Relaxed point defects in Tl2HfO3 (P21/m)

Each is one defect in a periodic cell, named by the atoms that it adds and removes. Nearby atoms may have rearranged, and its site needn't be the most stable one. Unless it was free, the lattice is the bulk crystal's, which may come from another functional.

One interstitial Ni atom (Hf8NiO24Tl16, charge +2, atomic moments summing to 1.9 μB), loosely relaxed in r2SCAN+rVV10:
49
Lattice="7.3871 -6.5548 0.307 -7.3871 -6.5548 -0.307 -5.4704 0 -8.958" pbc="T T T"
Tl -7.199 -10.664 -8.964
Tl -7.207 -7.382 -8.951
Ni -4.985 -2.457 -7.438
O -4.493 -10.665 -7.181
O -4.506 -7.368 -7.162
O -9.411 -5.737 -7.196
O -4.485 -4.143 -7.113
O -4.466 -0.772 -7.134
O -2.035 -5.739 -6.887
O -2.006 -2.465 -6.908
O -1.964 -9.011 -6.821
Tl -6.043 -9.023 -6.067
Hf -2.906 -10.691 -5.952
Tl -6.034 -5.698 -6.018
Hf -2.91 -7.341 -5.942
Hf -2.771 -4.086 -5.907
Hf -2.762 -0.834 -5.916
Tl 1.336 -5.786 -5.727
Tl 0.124 -9.049 -5.569
O -3.737 -12.277 -4.818
O -3.751 -9.019 -4.832
O -3.748 -5.747 -4.812
O -3.691 -2.454 -4.842
O -1.662 -10.608 -4.21
O -1.679 -7.4 -4.199
O -1.723 -4.122 -4.137
O -1.719 -0.793 -4.14
Tl -6.883 -7.384 -3.215
Hf -2.549 -9.01 -3.086
Hf -2.654 -12.289 -3.027
Hf -2.664 -5.731 -3.019
Hf -2.703 -2.455 -3.03
Tl 0.503 -4.09 -2.897
Tl 0.638 -7.333 -2.761
Tl 0.703 -10.683 -2.744
O -3.448 -10.595 -2.112
O -3.45 -7.427 -2.104
O -3.489 -4.113 -2.1
O -1.04 -2.458 -1.853
O -1.01 -12.273 -1.842
O -0.944 -9.012 -1.84
O 3.913 -7.342 -1.789
O -1.028 -5.742 -1.822
Tl -4.965 -8.998 -0.792
Tl -5.52 -5.735 -0.277
Tl -1.812 -4.128 -0.083
Tl 1.867 -8.992 0.03
Tl 1.905 -5.714 0.027
Tl 5.597 -7.369 0.215

One interstitial Ni atom (Hf8NiO24Tl16, charge +4, atomic moments summing to 1.9 μB), loosely relaxed in r2SCAN+rVV10:
49
Lattice="7.3871 -6.5548 0.307 -7.3871 -6.5548 -0.307 -5.4704 0 -8.958" pbc="T T T"
Tl -7.252 -4.142 -8.874
Tl 0.268 -7.424 -8.551
Ni -5.073 -8.985 -7.633
O -9.631 -5.791 -7.277
O -4.588 -10.688 -7.219
O -4.443 -7.323 -7.21
O -4.602 -4.091 -6.986
O -2.029 -9.038 -6.942
O -2.048 -5.725 -6.899
O -2.07 -2.457 -6.802
O -4.824 -1.018 -6.835
Tl -6.057 -5.94 -6.097
Hf -2.923 -10.629 -6.016
Tl -7.305 -9.006 -5.96
Hf -2.785 -7.408 -5.948
Hf -2.882 -4.176 -5.888
Hf -2.985 -0.792 -5.89
Tl 1.182 -5.65 -5.696
Tl -5.764 -2.628 -5.666
O -3.771 -8.991 -4.889
O -3.814 -12.293 -4.795
O -3.761 -5.751 -4.802
O -3.747 -2.497 -4.71
O -1.843 -10.663 -4.259
O -1.673 -4.08 -4.162
O -1.74 -0.845 -4.222
O -1.764 -7.357 -4.148
Tl 0.172 -10.551 -3.305
Hf -2.701 -12.295 -3.075
Hf -2.784 -8.993 -3.097
Tl -6.613 -7.338 -3.128
Hf -2.69 -5.725 -3.015
Hf -2.471 -2.462 -3.018
Tl 0.464 -7.257 -2.865
Tl 0.71 -4.085 -2.722
O -0.833 -12.112 -2.115
O -3.477 -10.672 -2.115
O -3.509 -7.363 -2.084
O -3.472 -4.023 -2.063
O -1 -9.066 -2.035
O -1.072 -5.741 -1.794
O -0.893 -2.432 -1.774
O 4.013 -7.402 -1.737
Tl 2.39 -8.915 -0.599
Tl -5.548 -5.657 -0.409
Tl -1.801 -10.72 -0.184
Tl -1.816 -7.426 -0.156
Tl 1.853 -5.675 0.039
Tl 1.856 -2.42 0.078

One interstitial Ni atom (Hf8NiO24Tl16), loosely relaxed in r2SCAN+rVV10:
49
Lattice="7.3871 -6.5548 0.307 -7.3871 -6.5548 -0.307 -5.4704 0 -8.958" pbc="T T T"
Ni -9.177 -6.584 -9.108
Tl -7.438 -10.695 -8.946
Tl -6.745 -7.465 -8.941
Tl -7.416 -4.197 -8.949
Tl 0.045 -7.437 -8.699
O -9.391 -5.811 -7.343
O -4.443 -10.646 -7.107
O -4.384 -7.397 -7.067
O -4.427 -4.154 -7.103
O -4.482 -0.864 -7.097
O -1.948 -9.046 -6.846
O -1.948 -5.776 -6.818
O -1.953 -2.541 -6.838
Tl -6.006 -2.515 -6.139
Hf -2.784 -10.686 -5.956
Tl -5.974 -9.042 -6.036
Tl -5.964 -5.764 -6.043
Hf -2.799 -0.891 -5.974
Hf -2.764 -7.408 -5.893
Hf -2.795 -4.149 -5.903
Tl 1.378 -5.758 -5.709
O -3.709 -12.313 -4.898
O -3.746 -2.479 -4.852
O -3.729 -9.065 -4.82
O -3.745 -5.775 -4.779
O -1.752 -0.826 -4.163
O -1.758 -10.646 -4.129
O -1.746 -4.121 -4.094
O -1.784 -7.395 -4.047
Tl -6.918 -7.389 -3.205
Hf -2.726 -12.296 -3.053
Hf -2.707 -9.024 -2.989
Hf -2.696 -5.705 -2.972
Hf -2.699 -2.455 -3.04
Tl 0.482 -10.666 -2.911
Tl 0.519 -7.398 -2.929
Tl 0.512 -4.085 -2.805
O -3.544 -10.662 -2.099
O -3.543 -4.06 -2.103
O -1.107 -12.31 -1.878
O -3.49 -7.347 -1.916
O -1.048 -9.062 -1.838
O 3.845 -7.376 -1.824
O -1.012 -5.738 -1.849
O -1.069 -2.447 -1.838
Tl -6.132 -5.684 -0.313
Tl 1.939 -9.006 0.004
Tl 1.926 -2.395 0
Tl 1.849 -5.71 0.062

One interstitial Ni atom (Hf8NiO24Tl16, charge +1, atomic moments summing to 1 μB), loosely relaxed in r2SCAN+rVV10:
49
Lattice="7.3871 -6.5548 0.307 -7.3871 -6.5548 -0.307 -5.4704 0 -8.958" pbc="T T T"
Tl -7.223 -10.673 -8.984
Tl -7.253 -7.376 -8.967
Tl -7.289 -4.111 -9.019
Ni -5.102 -2.459 -7.48
O -4.474 -10.67 -7.158
O -4.494 -7.371 -7.158
O -9.403 -5.745 -7.195
O -4.476 -4.131 -7.152
O -4.465 -0.784 -7.148
O -2.034 -5.738 -6.881
O -1.98 -2.468 -6.882
O -1.957 -9.008 -6.819
Tl -6.037 -9.021 -6.089
Tl -6.028 -5.664 -6.054
Hf -2.865 -10.69 -5.94
Hf -2.895 -7.341 -5.937
Hf -2.806 -4.078 -5.923
Hf -2.793 -0.846 -5.932
Tl 1.374 -5.784 -5.74
Tl 0.238 -8.938 -5.494
O -3.742 -12.287 -4.822
O -3.749 -9.022 -4.831
O -3.768 -5.738 -4.819
O -3.703 -2.458 -4.833
O -1.68 -10.638 -4.188
O -1.717 -7.367 -4.174
O -1.728 -4.12 -4.15
O -1.717 -0.805 -4.157
Tl -6.865 -7.39 -3.241
Hf -2.578 -9.015 -3.075
Hf -2.638 -12.294 -3.042
Hf -2.664 -5.731 -3.032
Hf -2.692 -2.457 -3.038
Tl 0.501 -4.097 -2.907
Tl 0.682 -10.682 -2.759
Tl 0.644 -7.331 -2.713
O -3.427 -10.632 -2.12
O -3.442 -7.404 -2.104
O -3.489 -4.101 -2.101
O -1.022 -2.461 -1.869
O -0.995 -12.292 -1.843
O -0.963 -9.012 -1.839
O 3.926 -7.354 -1.791
O -1.034 -5.728 -1.822
Tl 2.355 -2.476 -0.399
Tl -5.526 -5.756 -0.277
Tl 1.896 -9.004 0.039
Tl 1.9 -5.71 0.029
Tl 5.648 -7.393 0.214

One interstitial Ni atom (Hf8NiO24Tl16, charge +3, atomic moments summing to 2.8 μB), loosely relaxed in r2SCAN+rVV10:
49
Lattice="7.3871 -6.5548 0.307 -7.3871 -6.5548 -0.307 -5.4704 0 -8.958" pbc="T T T"
Tl -7.297 -4.129 -9.021
Tl -7.199 -10.665 -8.944
Tl -7.199 -7.396 -8.933
Tl 0.093 -7.367 -8.718
Ni -4.771 -2.464 -7.424
O -4.491 -10.679 -7.162
O -4.502 -7.364 -7.15
O -9.401 -5.745 -7.202
O -4.484 -0.783 -7.155
O -4.501 -4.147 -7.122
O -2.02 -5.736 -6.89
O -2.01 -2.466 -6.907
O -1.955 -9.014 -6.824
Hf -2.884 -10.688 -5.953
Tl -6.004 -9.035 -6.019
Tl -6.018 -5.732 -6.012
Hf -2.893 -7.347 -5.947
Hf -2.721 -4.098 -5.881
Hf -2.709 -0.832 -5.889
Tl 1.388 -5.777 -5.707
Tl 0.188 -9.056 -5.618
O -3.692 -2.455 -4.859
O -3.737 -12.299 -4.835
O -3.742 -9.019 -4.838
O -3.746 -5.73 -4.828
O -1.684 -10.633 -4.195
O -1.698 -7.376 -4.184
O -1.726 -4.126 -4.118
O -1.722 -0.79 -4.123
Tl -6.949 -7.377 -3.179
Hf -2.528 -9.01 -3.105
Hf -2.681 -12.27 -3.02
Hf -2.694 -5.74 -3.009
Hf -2.752 -2.455 -3.012
Tl 0.46 -4.089 -2.871
Tl 0.67 -10.681 -2.776
Tl 0.592 -7.306 -2.782
O -3.464 -10.569 -2.097
O -3.472 -7.449 -2.102
O -3.528 -4.116 -2.101
O -0.921 -9.006 -1.859
O -1.083 -2.452 -1.851
O -1.035 -12.276 -1.845
O 3.876 -7.332 -1.793
O -1.061 -5.742 -1.808
Tl -4.981 -8.98 -0.932
Tl -5.484 -5.697 -0.304
Tl 1.829 -8.986 0.018
Tl 1.934 -5.73 0.005

One interstitial Ni atom (Hf8NiO24Tl16, charge +4, atomic moments summing to 1.9 μB), loosely relaxed in HSE06:
49
Lattice="7.3871 -6.5548 0.307 -7.3871 -6.5548 -0.307 -5.4704 0 -8.958" pbc="T T T"
Tl -7.24 -4.136 -8.889
Tl -3.658 -2.423 -8.839
Tl 0.279 -7.412 -8.572
Ni -5.044 -8.991 -7.61
O -9.656 -5.802 -7.275
O -4.594 -10.695 -7.2
O -4.435 -7.33 -7.205
O -4.614 -4.085 -6.956
O -2.041 -9.041 -6.937
O -2.059 -5.729 -6.895
O -2.078 -2.458 -6.795
O -4.857 -1.059 -6.777
Tl -6.051 -5.963 -6.112
Hf -2.925 -10.632 -6.019
Tl -7.355 -9.01 -5.962
Hf -2.789 -7.413 -5.946
Hf -2.88 -4.188 -5.887
Hf -3 -0.796 -5.878
Tl 1.191 -5.65 -5.67
Tl -5.731 -2.651 -5.614
O -3.765 -8.997 -4.889
O -3.806 -12.293 -4.789
O -3.764 -5.753 -4.806
O -3.73 -2.51 -4.7
O -1.852 -10.658 -4.269
O -1.673 -4.085 -4.167
O -1.74 -0.85 -4.233
O -1.775 -7.353 -4.145
Tl 0.134 -10.509 -3.36
Hf -2.683 -12.297 -3.088
Hf -2.79 -8.988 -3.102
Tl -6.608 -7.329 -3.137
Hf -2.693 -5.723 -3.022
Hf -2.454 -2.467 -3.022
Tl 0.453 -7.232 -2.862
Tl 0.714 -4.078 -2.712
O -0.795 -12.08 -2.179
O -3.446 -10.681 -2.117
O -1 -9.058 -2.059
O -3.492 -7.363 -2.079
O -3.459 -4.012 -2.07
O -1.088 -5.734 -1.8
O -0.886 -2.419 -1.782
O 4.039 -7.405 -1.74
Tl 2.428 -8.918 -0.615
Tl -5.578 -5.665 -0.377
Tl -1.783 -10.706 -0.226
Tl -1.839 -7.415 -0.18
Tl 1.849 -5.681 0.057

One interstitial Ni atom (Hf8NiO24Tl16, charge +3, atomic moments summing to 2.7 μB), loosely relaxed in HSE06:
49
Lattice="7.3871 -6.5548 0.307 -7.3871 -6.5548 -0.307 -5.4704 0 -8.958" pbc="T T T"
Tl -7.17 -10.689 -8.901
Tl -7.261 -7.405 -8.894
Ni -4.864 -2.46 -7.5
O -4.5 -7.381 -7.16
O -9.414 -5.738 -7.18
O -4.565 -10.734 -7.082
O -4.431 -4.151 -7.122
O -4.443 -0.766 -7.087
O -2.021 -5.734 -6.894
O -1.939 -2.454 -6.856
O -1.988 -9.038 -6.824
Tl -6.015 -9.032 -5.987
Hf -2.897 -7.337 -5.966
Tl -5.986 -5.7 -6.049
Hf -2.905 -10.707 -5.93
Hf -2.742 -4.073 -5.908
Hf -2.725 -0.851 -5.894
Tl 0.115 -9.135 -5.688
Tl 1.488 -5.879 -5.591
O -3.727 -12.288 -4.788
O -3.73 -9.005 -4.823
O -3.739 -5.755 -4.828
O -3.678 -2.456 -4.843
O -1.674 -10.633 -4.208
O -1.684 -7.373 -4.213
O -1.745 -4.131 -4.109
O -1.735 -0.78 -4.095
Tl -6.933 -7.33 -3.21
Hf -2.515 -9.021 -3.141
Hf -2.659 -12.283 -2.993
Hf -2.72 -5.722 -3.039
Hf -2.728 -2.447 -3.027
Tl 0.376 -7.231 -2.876
Tl 0.456 -4.029 -2.881
Tl 0.782 -10.674 -2.796
O -3.407 -10.538 -2.083
O -3.443 -7.465 -2.116
O -3.511 -4.117 -2.093
O -0.803 -8.929 -1.975
O -1.047 -5.752 -1.859
O -1.049 -12.268 -1.786
O 3.897 -7.342 -1.772
O -1.081 -2.449 -1.843
Tl -4.961 -8.976 -0.952
Tl -5.576 -5.736 -0.236
Tl -1.859 -4.156 -0.114
Tl 1.785 -8.98 0.027
Tl 1.911 -5.681 0.012
Tl 5.591 -7.391 0.205

One interstitial Ni atom (Hf8NiO24Tl16, charge +2, atomic moments summing to 1.9 μB), loosely relaxed in HSE06:
49
Lattice="7.3871 -6.5548 0.307 -7.3871 -6.5548 -0.307 -5.4704 0 -8.958" pbc="T T T"
Tl -7.184 -10.658 -8.983
Tl -7.197 -7.392 -8.96
Ni -4.976 -2.459 -7.428
O -4.498 -10.665 -7.168
O -4.507 -7.373 -7.154
O -9.425 -5.731 -7.191
O -4.47 -4.151 -7.096
O -4.461 -0.765 -7.109
O -2.046 -5.742 -6.883
O -2.01 -2.46 -6.902
O -1.98 -9.013 -6.808
Tl -6.04 -9.026 -6.061
Tl -6.026 -5.687 -6.019
Hf -2.923 -10.696 -5.937
Hf -2.923 -7.336 -5.931
Hf -2.77 -4.082 -5.908
Hf -2.765 -0.836 -5.914
Tl 1.338 -5.803 -5.729
Tl 0.049 -9.05 -5.586
O -3.734 -12.282 -4.811
O -3.749 -9.018 -4.826
O -3.74 -5.745 -4.807
O -3.678 -2.458 -4.838
O -1.662 -10.61 -4.213
O -1.683 -7.397 -4.203
O -1.724 -4.126 -4.133
O -1.724 -0.788 -4.138
Tl -6.894 -7.371 -3.228
Hf -2.524 -9.013 -3.099
Hf -2.65 -12.286 -3.033
Hf -2.657 -5.737 -3.027
Hf -2.69 -2.455 -3.039
Tl 0.495 -4.098 -2.91
Tl 0.642 -7.328 -2.757
Tl 0.715 -10.68 -2.738
O -3.438 -10.583 -2.118
O -3.441 -7.441 -2.106
O -3.466 -4.114 -2.097
O -1.035 -2.459 -1.861
O -1.018 -12.271 -1.843
O -0.934 -9.005 -1.844
O 3.937 -7.345 -1.785
O -1.035 -5.743 -1.821
Tl -4.95 -8.996 -0.849
Tl -5.537 -5.743 -0.245
Tl -1.823 -4.13 -0.119
Tl 1.859 -8.99 0.058
Tl 1.895 -5.7 0.058
Tl 5.59 -7.373 0.175

One interstitial Ni atom (Hf8NiO24Tl16, charge +1, atomic moments summing to 1 μB), loosely relaxed in HSE06:
49
Lattice="7.3871 -6.5548 0.307 -7.3871 -6.5548 -0.307 -5.4704 0 -8.958" pbc="T T T"
Tl -7.219 -10.671 -8.999
Tl -7.248 -7.385 -8.983
Ni -5.065 -2.457 -7.473
O -9.417 -5.74 -7.192
O -4.479 -10.668 -7.146
O -4.494 -7.38 -7.149
O -4.473 -4.17 -7.14
O -4.462 -0.742 -7.136
O -2.047 -5.74 -6.882
O -1.994 -2.464 -6.88
O -1.972 -9.01 -6.811
Tl -6.03 -9.022 -6.084
Tl -6.02 -5.668 -6.051
Hf -2.877 -10.691 -5.93
Hf -2.9 -7.34 -5.928
Hf -2.815 -4.077 -5.925
Hf -2.805 -0.844 -5.931
Tl 1.375 -5.798 -5.739
Tl 0.184 -8.945 -5.503
O -3.743 -12.286 -4.815
O -3.741 -9.021 -4.823
O -3.761 -5.741 -4.814
O -3.696 -2.46 -4.831
O -1.682 -10.637 -4.191
O -1.715 -7.369 -4.181
O -1.729 -4.12 -4.153
O -1.724 -0.799 -4.158
Tl -6.881 -7.38 -3.256
Hf -2.558 -9.015 -3.083
Hf -2.678 -2.458 -3.05
Hf -2.638 -12.291 -3.048
Hf -2.656 -5.733 -3.042
Tl 0.495 -4.1 -2.922
Tl 0.691 -10.684 -2.734
Tl 0.649 -7.323 -2.704
O -3.413 -10.623 -2.122
O -3.427 -7.411 -2.11
O -3.465 -4.101 -2.105
O -1.016 -2.461 -1.876
O -1.002 -12.289 -1.844
O -0.952 -9.007 -1.843
O 3.945 -7.359 -1.794
O -1.033 -5.728 -1.827
Tl 2.38 -2.473 -0.429
Tl -5.537 -5.753 -0.24
Tl -1.84 -4.118 -0.097
Tl 1.895 -9.004 0.071
Tl 1.888 -5.703 0.064
Tl 5.619 -7.394 0.18

One interstitial Ni atom (Hf8NiO24Tl16), relaxed in HSE06:
49
Lattice="7.3871 -6.5548 0.307 -7.3871 -6.5548 -0.307 -5.4704 0 -8.958" pbc="T T T"
Ni -9.176 -6.579 -9.107
Tl -7.444 -10.711 -8.967
Tl -6.727 -7.462 -8.969
Tl -7.404 -4.202 -8.963
Tl -3.624 -5.712 -8.87
Tl 0.047 -7.438 -8.725
O -9.395 -5.817 -7.343
O -4.431 -10.645 -7.104
O -4.374 -7.396 -7.054
O -4.426 -4.161 -7.091
O -4.486 -0.871 -7.085
O -1.951 -9.044 -6.838
O -1.952 -5.771 -6.809
O -1.968 -2.54 -6.842
Tl -5.995 -2.523 -6.133
Hf -2.778 -10.685 -5.954
Tl -5.951 -9.035 -6.04
Tl -5.945 -5.775 -6.038
Hf -2.8 -0.893 -5.973
Hf -2.76 -7.405 -5.887
Hf -2.795 -4.146 -5.897
Tl 1.389 -5.757 -5.698
O -3.701 -12.312 -4.904
O -3.742 -2.48 -4.85
O -3.721 -9.063 -4.82
O -3.732 -5.774 -4.775
O -1.762 -0.827 -4.169
O -1.768 -10.646 -4.127
O -1.75 -4.119 -4.095
O -1.791 -7.396 -4.042
Tl -6.935 -7.38 -3.214
Hf -2.732 -12.301 -3.059
Hf -2.714 -9.024 -2.991
Hf -2.693 -5.704 -2.973
Hf -2.699 -2.455 -3.046
Tl 0.457 -10.674 -2.906
Tl 0.507 -7.396 -2.938
Tl 0.503 -4.073 -2.813
O -3.542 -10.664 -2.108
O -3.527 -4.06 -2.103
O -1.119 -12.315 -1.891
O -3.484 -7.338 -1.912
O -1.007 -5.727 -1.86
O -1.07 -2.439 -1.851
O -1.06 -9.063 -1.841
O 3.847 -7.382 -1.831
Tl -6.152 -5.686 -0.284
Tl 1.947 -8.996 0.023
Tl 1.91 -2.391 0.017
